Relaxed crystal structures

GdAu2Ge2 (I4/mmm), relaxed in r2SCAN:
{"group": "I4/mmm", "cell": {"a": 4.366, "c": 10.47}, "sites": [["Gd", "2a", 0, 0, 0], ["Au", "4d", 0, 0.5, 0.25], ["Ge", "4e", 0, 0, 0.3852]]}

LaAu2Ge2 (I4/mmm), no spin, relaxed in r2SCAN:
{"group": "I4/mmm", "cell": {"a": 4.469, "c": 10.491}, "sites": [["La", "2a", 0, 0, 0], ["Au", "4d", 0, 0.5, 0.25], ["Ge", "4e", 0, 0, 0.3825]]}

Gd3Au4Ge4 (Immm), relaxed in r2SCAN:
{"group": "Immm", "cell": {"a": 14.586, "b": 7.044, "c": 4.37}, "sites": [["Gd", "2d", 0.5, 0, 0.5], ["Gd", "4e", 0.1281, 0, 0], ["Au", "8n", 0.3347, 0.1989, 0], ["Ge", "4f", 0.2171, 0.5, 0], ["Ge", "4h", 0, 0.1813, 0.5]]}

GdPt2Ge2 (C2/m), relaxed in r2SCAN:
{"group": "C2/m", "cell": {"a": 5.985, "b": 6.324, "c": 9.855, "beta": 90.94}, "sites": [["Gd", "4i", 0.2444, 0, 0.2522], ["Pt", "4g", 0, 0.2266, 0], ["Pt", "4i", 0.2531, 0, 0.6238], ["Ge", "4h", 0, 0.2498, 0.5], ["Ge", "4i", 0.2706, 0, 0.8717]]}

Gd2PdPt3Ge4 (P-4m2), relaxed in r2SCAN:
{"group": "P-4m2", "cell": {"a": 4.312, "c": 9.988}, "sites": [["Gd", "2g", 0, 0.5, 0.2516], ["Pd", "1a", 0, 0, 0], ["Pt", "1b", 0.5, 0.5, 0], ["Pt", "2g", 0, 0.5, 0.6248], ["Ge", "1c", 0.5, 0.5, 0.5], ["Ge", "1d", 0, 0, 0.5], ["Ge", "2g", 0, 0.5, 0.8691]]}

Gd2Pt3AuGe4 (P-4m2), relaxed in r2SCAN:
{"group": "P-4m2", "cell": {"a": 4.345, "c": 10.016}, "sites": [["Gd", "2g", 0, 0.5, 0.2529], ["Au", "1a", 0, 0, 0], ["Pt", "1b", 0.5, 0.5, 0], ["Pt", "2g", 0, 0.5, 0.6205], ["Ge", "1c", 0.5, 0.5, 0.5], ["Ge", "1d", 0, 0, 0.5], ["Ge", "2g", 0, 0.5, 0.8627]]}
